Relaxed surfaces of ZnMnCl4 (P21/c)

Miller indices refer to the conventional cell with roughly a = 7.2 Å, b = 6.4 Å, c = 12.6 Å, beta = 92.0°. A slab's termination, or an adsorbate's site, needn't be the most stable one. Unless it was free, the lattice is the bulk crystal's, which may come from another functional.

A (010) slab (64 Cl, 16 Mn and 16 Zn atoms), relaxed in r2SCAN+rVV10+U with the first 36 atoms held:
96
Lattice="12.728 0 0 0.6213 14.1048 0 0 0 27.6215" pbc="T T F"
Cl 9.055 2.891 11.135
Cl 9.366 9.943 11.135
Cl 5.646 1.271 11.332
Cl 5.957 8.324 11.332
Mn 4.987 6.073 12.178
Mn 5.298 13.125 12.178
Mn 8.052 0.98 12.336
Mn 8.362 8.032 12.336
Cl 7.393 5.781 13.182
Cl 7.703 12.834 13.182
Cl 10.353 0.478 13.377
Cl 0.855 2.254 13.356
Zn 5.152 2.292 13.393
Cl 3.984 4.161 13.379
Cl 10.664 7.53 13.377
Cl 1.165 9.306 13.356
Zn 5.463 9.344 13.393
Cl 4.294 11.214 13.379
Cl 3.989 0.478 14.245
Zn 11.516 2.292 14.228
Cl 10.348 4.161 14.243
Cl 4.3 7.53 14.245
Zn 11.826 9.344 14.228
Cl 10.658 11.214 14.243
Cl 7.219 2.254 14.265
Cl 7.529 9.306 14.265
Cl 1.029 5.781 14.44
Cl 1.339 12.834 14.44
Mn 1.688 0.98 15.286
Mn 1.998 8.032 15.286
Mn 11.351 6.073 15.444
Mn 11.662 13.125 15.444
Cl 12.01 1.271 16.29
Cl 12.321 8.324 16.29
Cl 2.691 2.891 16.487
Cl 3.002 9.943 16.487
Cl 10.347 0.449 7.17
Cl 10.658 7.502 7.17
Cl 0.833 2.374 7.305
Cl 1.144 9.427 7.305
Cl 10.276 4.134 7.909
Cl 10.587 11.186 7.909
Zn 11.404 2.233 8.006
Zn 11.715 9.286 8.006
Cl 1.159 5.931 8.185
Cl 1.47 12.984 8.185
Mn 11.304 6.057 9.054
Mn 11.615 13.11 9.054
Mn 1.434 1.098 9.292
Mn 1.745 8.15 9.292
Cl 11.885 1.275 10.163
Cl 2.772 2.931 10.187
Zn 1.562 4.79 10.181
Cl 5.828 4.803 10.242
Cl 12.195 8.327 10.163
Cl 3.083 9.983 10.187
Zn 1.872 11.842 10.181
Cl 6.139 11.856 10.242
Cl 9.059 6.569 10.286
Cl 9.37 13.621 10.286
Cl 12.207 4.781 10.995
Cl 12.518 11.833 10.995
Zn 7.897 4.77 11.121
Cl 2.72 6.605 11.101
Zn 8.208 11.822 11.121
Cl 3.031 13.657 11.101
Zn 1.533 4.77 16.5
Cl 9.084 6.605 16.52
Zn 1.844 11.822 16.5
Cl 9.395 13.657 16.52
Cl 5.843 4.781 16.627
Cl 6.154 11.833 16.627
Cl 2.695 6.569 17.335
Cl 3.006 13.621 17.335
Cl 9.136 2.931 17.435
Zn 7.926 4.79 17.44
Cl 12.192 4.803 17.379
Cl 9.447 9.983 17.435
Zn 8.236 11.842 17.44
Cl 12.503 11.856 17.379
Cl 5.521 1.275 17.459
Cl 5.831 8.327 17.459
Mn 7.798 1.098 18.33
Mn 8.109 8.15 18.33
Mn 4.94 6.057 18.567
Mn 5.251 13.11 18.567
Cl 7.523 5.931 19.437
Cl 7.834 12.984 19.437
Zn 5.04 2.233 19.616
Zn 5.351 9.286 19.616
Cl 3.912 4.134 19.713
Cl 4.223 11.186 19.713
Cl 7.197 2.374 20.317
Cl 7.508 9.427 20.317
Cl 3.983 0.449 20.451
Cl 4.294 7.502 20.451

A (011) slab (64 Cl, 16 Mn and 16 Zn atoms), relaxed in r2SCAN+rVV10+U:
96
Lattice="14.1185 0 0 -0.5601 14.1537 0 0 0 25.5391" pbc="T T F"
Cl 0.379 0.02 7.156
Cl 7.438 0.02 7.156
Cl 4.04 0.448 7.742
Cl 11.099 0.448 7.742
Cl 4.48 5.637 7.956
Cl 11.54 5.637 7.956
Zn 1.616 13.56 8.344
Zn 8.675 13.56 8.344
Cl 1.785 11.301 8.534
Cl 8.844 11.301 8.534
Cl 0.855 6.069 8.832
Cl 7.915 6.069 8.832
Mn 6.028 0.13 9.169
Mn 13.087 0.13 9.169
Cl 6.417 2.749 9.235
Cl 13.476 2.749 9.235
Zn 4.559 4.028 9.534
Zn 11.619 4.028 9.534
Mn 5.668 7.078 9.533
Mn 12.727 7.078 9.533
Cl 5.313 11.668 9.468
Cl 12.373 11.668 9.468
Cl 3.746 8.545 9.807
Cl 10.806 8.545 9.807
Cl 2.703 2.943 9.987
Cl 9.762 2.943 9.987
Zn 1.933 7.426 10.413
Zn 8.993 7.426 10.413
Cl 0.687 13.941 10.506
Cl 7.746 13.941 10.506
Mn 0.543 11.412 10.636
Mn 7.602 11.412 10.636
Cl 0.084 8.8 10.664
Cl 7.143 8.8 10.664
Mn 0.781 4.223 10.804
Mn 7.84 4.223 10.804
Cl 4.796 0.232 11.333
Cl 11.855 0.232 11.333
Cl 5.514 5.35 11.293
Cl 12.573 5.35 11.293
Zn 4.283 12.161 11.51
Zn 11.342 12.161 11.51
Cl 2.007 5.935 12.092
Cl 9.066 5.935 12.092
Cl 2.482 11.029 12.116
Cl 9.542 11.029 12.116
Cl 0.382 2.621 12.729
Cl 7.442 2.621 12.729
Cl 6.117 11.533 12.81
Cl 13.176 11.533 12.81
Cl 4.017 3.125 13.423
Cl 11.076 3.125 13.423
Cl 4.492 8.218 13.447
Cl 11.551 8.218 13.447
Zn 2.216 1.993 14.029
Zn 9.276 1.993 14.029
Cl 0.985 8.804 14.246
Cl 8.045 8.804 14.246
Cl 1.704 13.922 14.206
Cl 8.763 13.922 14.206
Mn 5.718 9.931 14.735
Mn 12.777 9.931 14.735
Mn 5.956 2.742 14.903
Mn 13.016 2.742 14.903
Cl 6.415 5.354 14.875
Cl 13.475 5.354 14.875
Cl 5.812 0.213 15.033
Cl 12.871 0.213 15.033
Zn 4.566 6.728 15.126
Zn 11.625 6.728 15.126
Cl 3.797 11.211 15.552
Cl 10.856 11.211 15.552
Cl 2.753 5.609 15.732
Cl 9.812 5.609 15.732
Mn 0.831 7.075 16.006
Mn 7.89 7.075 16.006
Zn 1.94 10.125 16.005
Zn 8.999 10.125 16.005
Cl 1.186 2.485 16.071
Cl 8.245 2.485 16.071
Cl 0.083 11.405 16.304
Cl 7.142 11.405 16.304
Mn 0.471 14.024 16.37
Mn 7.531 14.024 16.37
Cl 5.644 8.084 16.707
Cl 12.703 8.084 16.707
Cl 4.714 2.852 17.006
Cl 11.773 2.852 17.006
Zn 4.883 0.594 17.195
Zn 11.943 0.594 17.195
Cl 2.019 8.517 17.583
Cl 9.078 8.517 17.583
Cl 2.459 13.706 17.797
Cl 9.519 13.706 17.797
Cl 6.12 14.134 18.383
Cl 13.179 14.134 18.383

A (001) slab (32 Cl, 8 Mn and 8 Zn atoms), relaxed in r2SCAN+rVV10+U:
48
Lattice="6.216 0 0 0 14.1185 0 0 0 25.7599" pbc="T T F"
Cl 2.057 3.1 7.036
Cl 2.057 10.159 7.036
Cl 1.292 6.747 7.12
Cl 1.292 13.807 7.12
Mn 2.9 1.13 8.226
Mn 2.9 8.189 8.226
Zn 2.015 4.942 8.281
Zn 2.015 12.002 8.281
Cl 4.998 2.267 8.873
Cl 4.071 5.913 8.938
Cl 4.998 9.326 8.873
Cl 4.071 12.972 8.938
Cl 1.143 4.762 10.362
Cl 1.143 11.822 10.362
Cl 2.126 1.257 10.592
Cl 2.126 8.316 10.592
Zn 4.265 2.223 10.992
Zn 4.265 9.282 10.992
Mn 3.05 5.971 11.321
Mn 3.05 13.03 11.321
Cl 5.092 0.387 12.114
Cl 5.092 7.447 12.114
Cl 4.277 4.044 12.231
Cl 4.277 11.103 12.231
Cl 1.169 2.735 13.529
Cl 1.169 9.794 13.529
Cl 1.984 6.392 13.646
Cl 1.984 13.451 13.646
Mn 6.158 0.808 14.438
Mn 6.158 7.868 14.438
Zn 1.157 4.556 14.768
Zn 1.157 11.616 14.768
Cl 5.234 5.522 15.168
Cl 5.234 12.582 15.168
Cl 4.251 2.017 15.398
Cl 4.251 9.076 15.398
Cl 0.963 0.866 16.822
Cl 0.963 7.925 16.822
Cl 1.89 4.512 16.887
Cl 1.89 11.572 16.887
Zn 5.123 1.837 17.479
Mn 6.008 5.65 17.534
Zn 5.123 8.896 17.479
Mn 6.008 12.709 17.534
Cl 4.4 0.032 18.64
Cl 4.4 7.091 18.64
Cl 5.165 3.679 18.724
Cl 5.165 10.739 18.724

A (100) slab (32 Cl, 8 Mn and 8 Zn atoms), relaxed in r2SCAN+rVV10+U:
48
Lattice="6.216 0 0 0 12.728 0 0 0 27.4296" pbc="T T F"
Cl 2.076 3.667 7.057
Cl 1.032 10.031 7.057
Cl 5.553 5.96 7.737
Cl 3.771 12.324 7.737
Mn 2.744 1.712 8.234
Mn 0.364 8.076 8.234
Zn 1.218 5.032 8.674
Zn 1.889 11.396 8.674
Cl 0.747 0.638 8.941
Cl 2.36 7.002 8.941
Cl 4.287 2.76 9.72
Cl 5.037 9.124 9.72
Cl 1.103 4.011 10.682
Cl 2.005 10.375 10.682
Zn 4.361 1.506 11.546
Cl 4.195 5.778 11.545
Zn 4.963 7.87 11.546
Cl 5.129 12.142 11.545
Cl 2.231 1.058 12.443
Cl 0.877 7.422 12.444
Mn 0.003 4.98 12.671
Mn 3.105 11.344 12.671
Cl 5.19 2.69 13.335
Cl 4.134 9.054 13.335
Cl 2.082 4.296 14.095
Cl 1.026 10.66 14.095
Mn 3.111 2.006 14.759
Mn 6.213 8.37 14.759
Cl 5.339 5.927 14.986
Cl 3.985 12.291 14.986
Cl 1.087 1.208 15.884
Zn 1.253 5.479 15.884
Cl 2.021 7.571 15.885
Zn 1.855 11.843 15.884
Cl 4.211 2.975 16.747
Cl 5.113 9.339 16.747
Cl 1.179 4.225 17.71
Cl 1.929 10.589 17.71
Cl 3.856 6.347 18.489
Cl 5.469 12.711 18.489
Zn 4.327 1.953 18.756
Zn 4.998 8.317 18.756
Mn 5.852 5.273 19.196
Mn 3.472 11.637 19.196
Cl 2.445 1.025 19.692
Cl 0.663 7.389 19.693
Cl 5.184 3.318 20.372
Cl 4.141 9.682 20.372
